Relaxed structures from a DFT study of Ti on Hf's site in free-standing monolayer 1T-HfS2

They can include metastable forms and reference structures, such as a clean host or a free molecule. Learned potentials proposed many of the starting structures, and made any amorphous part.

A slab (Hf35S72Ti, charge +2), relaxed in rev-vdW-DF2:
108
Lattice="21.7761 0 0 -10.888 18.8586 0 0 0 19" pbc="T T F"
S 16.323 1.075 7.881
S 7.276 16.629 7.948
S 12.715 1.056 8.026
S 20.172 1.095 7.993
S 0.076 4.243 8.001
S 3.691 4.216 8.044
S 14.535 4.196 8.036
S 18.149 4.225 7.968
S 1.844 7.349 8.022
S -1.82 7.365 8.005
S 16.321 7.36 8.047
S -3.661 10.509 8.046
S -0.017 10.493 8.007
S 3.639 10.455 8.019
S 9.087 13.478 8.038
S -1.853 13.643 8.037
S 1.79 13.621 7.992
S 5.449 13.553 8.003
S -0.029 16.781 8.027
S 3.601 16.766 7.962
S 1.89 1.111 8.069
S 5.435 1.058 8.119
S 9.074 1.061 8.071
S 7.286 4.197 8.092
S 10.905 4.196 8.076
S 5.476 7.321 8.054
S 9.095 7.325 8.1
S 12.709 7.34 8.089
S 7.275 10.415 8.055
S 10.897 10.474 8.132
S 14.485 10.521 8.103
S -5.505 13.663 8.105
S -3.682 16.788 8.085
S 12.648 13.757 8.234
S -7.396 16.774 8.226
S 10.612 17.039 8.62
Hf 18.131 0.029 9.148
Hf -1.815 3.211 9.348
Hf -0.006 6.34 9.441
Hf 3.585 12.565 9.431
Hf 1.791 15.71 9.44
Hf 5.378 15.7 9.364
Hf 3.633 18.851 9.441
Hf 7.286 0.026 9.539
Hf 10.899 0.007 9.494
Ti 0.258 0.45 9.499
Hf 9.106 3.15 9.538
Hf 12.729 3.14 9.498
Hf 16.353 3.16 9.453
Hf 1.91 3.308 9.5
Hf -3.62 6.322 9.463
Hf 3.661 6.34 9.501
Hf 10.911 6.27 9.547
Hf 14.53 6.288 9.511
Hf -5.443 9.441 9.511
Hf 5.423 9.393 9.502
Hf -1.825 9.461 9.467
Hf 1.793 9.45 9.451
Hf 7.173 12.422 9.503
Hf -3.645 12.593 9.507
Hf -0.025 12.583 9.459
Hf 8.871 15.367 9.503
Hf -5.439 15.741 9.546
Hf -1.819 15.727 9.493
Hf 5.494 3.164 9.557
Hf 7.288 6.278 9.553
Hf 9.09 9.386 9.573
Hf 12.71 9.406 9.564
Hf 10.907 12.508 9.639
Hf 14.509 12.571 9.561
Hf 3.69 0.033 9.65
Hf -9.039 15.717 9.852
S 9.449 17.712 10.384
S 18.227 1.98 10.773
S 5.592 17.832 10.767
S 14.587 2.064 10.898
S 0.018 2.193 10.931
S -1.799 5.234 10.881
S 16.382 5.204 10.918
S -3.617 8.387 10.932
S -0.008 8.406 10.911
S 3.603 8.402 10.95
S -1.818 11.541 10.929
S 1.797 11.539 10.904
S 5.382 11.507 10.95
S 0.003 14.676 10.916
S 3.623 14.674 10.872
S 1.871 17.805 10.901
S 7.287 2.107 10.997
S 10.932 2.084 10.958
S 3.637 2.187 10.997
S 9.096 5.231 10.998
S 12.743 5.216 10.968
S 1.806 5.304 10.956
S 5.442 5.27 10.979
S 7.236 8.379 10.985
S 10.902 8.361 11.013
S 14.548 8.365 10.978
S -5.444 11.54 10.978
S 9.014 11.495 11.001
S 12.72 11.503 11.041
S 7.128 14.608 10.966
S -3.634 14.686 10.967
S -5.416 17.829 11.032
S -1.787 17.814 10.957
S -9.136 18.018 11.006
S 10.765 14.616 11.054
S -7.23 14.674 11.119

A slab (Hf35S72Ti), relaxed in rev-vdW-DF2:
108
Lattice="21.7761 0 0 -10.888 18.8586 0 0 0 19" pbc="T T F"
S 5.426 1.04 8.05
S 16.35 1.04 8.044
S 0.001 4.181 8.043
S 3.615 4.177 8.046
S 7.254 4.188 8.048
S 10.887 4.189 8.049
S 14.521 4.188 8.043
S 18.162 4.177 8.041
S -1.811 7.331 8.049
S 9.072 7.336 8.05
S 12.703 7.336 8.048
S 16.336 7.334 8.047
S 7.268 16.766 8.048
S 1.745 1.006 8.077
S 9.068 1.043 8.055
S 12.706 1.043 8.052
S 20.033 1.006 8.074
S 1.812 7.33 8.051
S 5.44 7.332 8.051
S -3.629 10.48 8.056
S 0 10.478 8.056
S 3.629 10.479 8.055
S 7.259 10.484 8.053
S 10.888 10.484 8.05
S 14.517 10.485 8.053
S -5.447 13.626 8.06
S -1.816 13.622 8.062
S 1.815 13.621 8.06
S 5.447 13.625 8.057
S 9.079 13.64 8.051
S 12.698 13.64 8.052
S -7.266 16.766 8.053
S -3.636 16.763 8.061
S -0.001 16.762 8.06
S 3.634 16.762 8.056
S 10.889 16.843 8.08
Hf 3.598 0 9.499
Hf 7.248 0.001 9.504
Hf 10.888 0 9.505
Hf 14.529 0.001 9.499
Hf 18.179 0.001 9.494
Hf -1.797 3.115 9.493
Hf 1.796 3.116 9.496
Hf 5.432 3.138 9.49
Hf 9.07 3.142 9.498
Hf 12.706 3.141 9.495
Hf 16.342 3.139 9.484
Hf -3.623 6.276 9.492
Hf 0 6.275 9.5
Hf 3.624 6.276 9.496
Hf 7.255 6.284 9.497
Hf 10.888 6.286 9.496
Hf 14.521 6.285 9.492
Hf -5.444 9.429 9.499
Hf -1.815 9.426 9.503
Hf 1.815 9.426 9.503
Hf 5.444 9.429 9.502
Hf 9.074 9.433 9.499
Hf 12.702 9.433 9.498
Hf -7.264 12.581 9.504
Hf -3.632 12.575 9.509
Hf 0 12.572 9.509
Hf 3.632 12.574 9.507
Hf 7.265 12.582 9.501
Hf 10.887 12.584 9.495
Hf -9.088 15.741 9.503
Hf -5.453 15.722 9.513
Hf -1.818 15.717 9.512
Hf 1.817 15.717 9.509
Hf 5.452 15.722 9.507
Hf 9.086 15.743 9.501
Ti -10.887 18.854 9.489
S -0.001 2.013 10.911
S 3.619 2.091 10.946
S 7.251 2.098 10.946
S 10.889 2.099 10.948
S 14.527 2.097 10.941
S 18.156 2.091 10.941
S -1.81 5.218 10.942
S 1.809 5.219 10.945
S 5.439 5.233 10.943
S 9.072 5.238 10.946
S 12.706 5.238 10.943
S 16.337 5.232 10.938
S -3.63 8.373 10.945
S 0 8.373 10.949
S 3.629 8.373 10.947
S 7.259 8.381 10.947
S 10.888 8.383 10.946
S 14.517 8.379 10.945
S 9.076 11.531 10.947
S 12.699 11.53 10.947
S 5.466 17.819 10.948
S -9.147 17.855 10.917
S 9.145 17.855 10.914
S -5.451 11.526 10.952
S -1.816 11.521 10.955
S 1.817 11.522 10.954
S 5.451 11.528 10.951
S -7.275 14.682 10.955
S -3.635 14.67 10.959
S 0.001 14.669 10.958
S 3.636 14.671 10.955
S 7.274 14.683 10.951
S 10.887 14.679 10.95
S -5.466 17.819 10.954
S -1.821 17.816 10.954
S 1.822 17.816 10.952

A slab (Hf35S72Ti, charge -1, net moment 1 μB), relaxed in rev-vdW-DF2:
108
Lattice="21.7761 0 0 -10.888 18.8586 0 0 0 19" pbc="T T F"
S 5.427 1.039 8.042
S 9.071 1.042 8.047
S -0.001 4.183 8.043
S 3.612 4.181 8.046
S 7.253 4.186 8.039
S 10.889 4.187 8.043
S 14.525 4.186 8.045
S 5.436 7.332 8.049
S 9.071 7.335 8.04
S 12.707 7.335 8.042
S 7.256 10.485 8.049
S 10.889 10.484 8.039
S 14.521 10.482 8.047
S 9.073 13.64 8.045
S 12.702 13.64 8.042
S -7.263 16.765 8.035
S 7.264 16.768 8.043
S 1.756 1.01 8.062
S 12.71 1.041 8.053
S 16.349 1.038 8.054
S 20.023 1.012 8.077
S 18.163 4.18 8.054
S -1.809 7.327 8.064
S 1.807 7.329 8.061
S 16.342 7.331 8.053
S -3.625 10.478 8.057
S 0.001 10.476 8.065
S 3.625 10.479 8.057
S -5.443 13.626 8.054
S -1.813 13.619 8.063
S 1.816 13.62 8.065
S 5.445 13.63 8.061
S -3.634 16.759 8.055
S 0.001 16.759 8.057
S 3.638 16.762 8.064
S 10.891 16.833 8.063
Ti 0.001 -0.001 9.501
Hf 3.575 0.003 9.492
Hf 7.238 0.001 9.494
Hf 10.888 0 9.5
Hf 14.539 0 9.508
Hf 18.2 -0.001 9.507
Hf -1.787 3.096 9.507
Hf 1.781 3.086 9.5
Hf 5.417 3.131 9.48
Hf 9.064 3.141 9.49
Hf 12.708 3.14 9.492
Hf 16.355 3.13 9.491
Hf -3.618 6.268 9.507
Hf 0.003 6.257 9.521
Hf 3.616 6.263 9.5
Hf 7.248 6.284 9.487
Hf 10.886 6.288 9.484
Hf 14.523 6.283 9.492
Hf -5.444 9.429 9.5
Hf -1.812 9.42 9.512
Hf 1.818 9.419 9.515
Hf 5.444 9.429 9.5
Hf 9.07 9.439 9.486
Hf 12.7 9.439 9.49
Hf -7.269 12.59 9.494
Hf -3.635 12.576 9.509
Hf 0.003 12.571 9.517
Hf 3.64 12.574 9.514
Hf 7.273 12.596 9.5
Hf 10.885 12.601 9.48
Hf -5.468 15.73 9.508
Hf -1.821 15.718 9.51
Hf 1.824 15.718 9.511
Hf 5.469 15.727 9.521
Hf 9.105 15.773 9.5
Hf 12.674 15.76 9.493
S -0.002 2.027 10.937
S 7.25 2.097 10.937
S 10.887 2.099 10.944
S 14.522 2.1 10.946
S 5.443 5.229 10.94
S 9.072 5.239 10.936
S 12.702 5.239 10.938
S 16.331 5.232 10.946
S 7.263 8.38 10.944
S 10.887 8.382 10.936
S 14.514 8.381 10.943
S -5.454 11.528 10.948
S 9.081 11.53 10.94
S 12.697 11.531 10.937
S -7.275 14.679 10.947
S -9.135 17.847 10.923
S -5.462 17.82 10.947
S -1.822 17.818 10.948
S 9.132 17.847 10.937
S 3.624 2.09 10.957
S 18.151 2.092 10.965
S -1.814 5.219 10.958
S 1.816 5.217 10.954
S -3.633 8.377 10.954
S 0 8.374 10.962
S 3.633 8.374 10.952
S -1.818 11.524 10.959
S 1.817 11.523 10.96
S 5.452 11.526 10.952
S -3.637 14.672 10.955
S -0.001 14.672 10.958
S 3.636 14.672 10.962
S 7.278 14.678 10.954
S 10.89 14.675 10.957
S 1.817 17.816 10.954
S 5.461 17.82 10.959

A slab (Hf35S72Ti, charge -2, net moment 2 μB), relaxed in rev-vdW-DF2:
108
Lattice="21.7761 0 0 -10.888 18.8586 0 0 0 19" pbc="T T F"
S 1.768 1.022 8.047
S 5.428 1.04 8.043
S 9.069 1.04 8.047
S 12.707 1.041 8.047
S 16.349 1.04 8.043
S 20.007 1.022 8.048
S 3.615 4.181 8.043
S 7.253 4.188 8.039
S 10.888 4.188 8.038
S 14.523 4.187 8.039
S 18.162 4.181 8.044
S 5.436 7.334 8.047
S 9.071 7.335 8.038
S 12.705 7.335 8.038
S 16.341 7.333 8.047
S 7.255 10.484 8.047
S 10.888 10.483 8.038
S 14.522 10.484 8.047
S 9.075 13.638 8.042
S 12.701 13.638 8.042
S -7.267 16.768 8.05
S 10.888 16.817 8.048
S 0 4.181 8.05
S -1.807 7.33 8.056
S 1.807 7.33 8.055
S -3.625 10.479 8.06
S 0 10.475 8.065
S 3.625 10.479 8.06
S -5.443 13.628 8.054
S -1.816 13.621 8.065
S 1.816 13.621 8.065
S 5.443 13.628 8.055
S -3.636 16.758 8.054
S 0 16.758 8.06
S 3.636 16.759 8.056
S 7.267 16.768 8.051
Ti 0 0 9.502
Hf 3.552 0 9.501
Hf 7.224 0 9.5
Hf 10.888 0 9.5
Hf 14.553 0 9.501
Hf 18.223 0.001 9.502
Hf -1.778 3.078 9.502
Hf 1.776 3.077 9.5
Hf 5.419 3.128 9.481
Hf 9.064 3.135 9.484
Hf 12.711 3.134 9.485
Hf 16.355 3.13 9.482
Hf -3.612 6.257 9.501
Hf 0 6.258 9.52
Hf 3.612 6.255 9.5
Hf 7.247 6.282 9.484
Hf 10.888 6.286 9.486
Hf 14.529 6.283 9.485
Hf -5.444 9.43 9.5
Hf -1.817 9.417 9.516
Hf 1.817 9.417 9.516
Hf 5.444 9.429 9.5
Hf 9.071 9.441 9.484
Hf 12.705 9.442 9.484
Hf -7.276 12.603 9.5
Hf -3.641 12.577 9.516
Hf 0 12.572 9.514
Hf 3.642 12.576 9.516
Hf 7.277 12.603 9.5
Hf 10.888 12.601 9.481
Hf -5.468 15.73 9.519
Hf -1.824 15.724 9.516
Hf 1.824 15.724 9.516
Hf 5.468 15.73 9.52
Hf -9.111 15.78 9.501
Hf 9.111 15.782 9.501
S 7.253 2.1 10.945
S 10.888 2.1 10.94
S 14.523 2.1 10.946
S 5.445 5.231 10.945
S 9.072 5.237 10.935
S 12.704 5.238 10.935
S 16.331 5.231 10.946
S 7.263 8.379 10.94
S 10.888 8.383 10.935
S 14.513 8.379 10.94
S 9.081 11.528 10.945
S 12.696 11.528 10.945
S 0 2.043 10.955
S 3.622 2.09 10.951
S 18.155 2.091 10.952
S -1.814 5.221 10.959
S 1.814 5.221 10.958
S -3.633 8.375 10.954
S 0 8.376 10.962
S 3.634 8.374 10.953
S -5.452 11.525 10.953
S -1.817 11.524 10.962
S 1.817 11.524 10.962
S 5.452 11.525 10.953
S -7.273 14.677 10.958
S -3.634 14.671 10.961
S 0 14.67 10.962
S 3.635 14.671 10.962
S 7.274 14.677 10.958
S 10.888 14.676 10.951
S -9.119 17.836 10.954
S -5.46 17.818 10.958
S -1.819 17.818 10.953
S 1.819 17.818 10.954
S 5.46 17.818 10.959
S 9.118 17.836 10.956
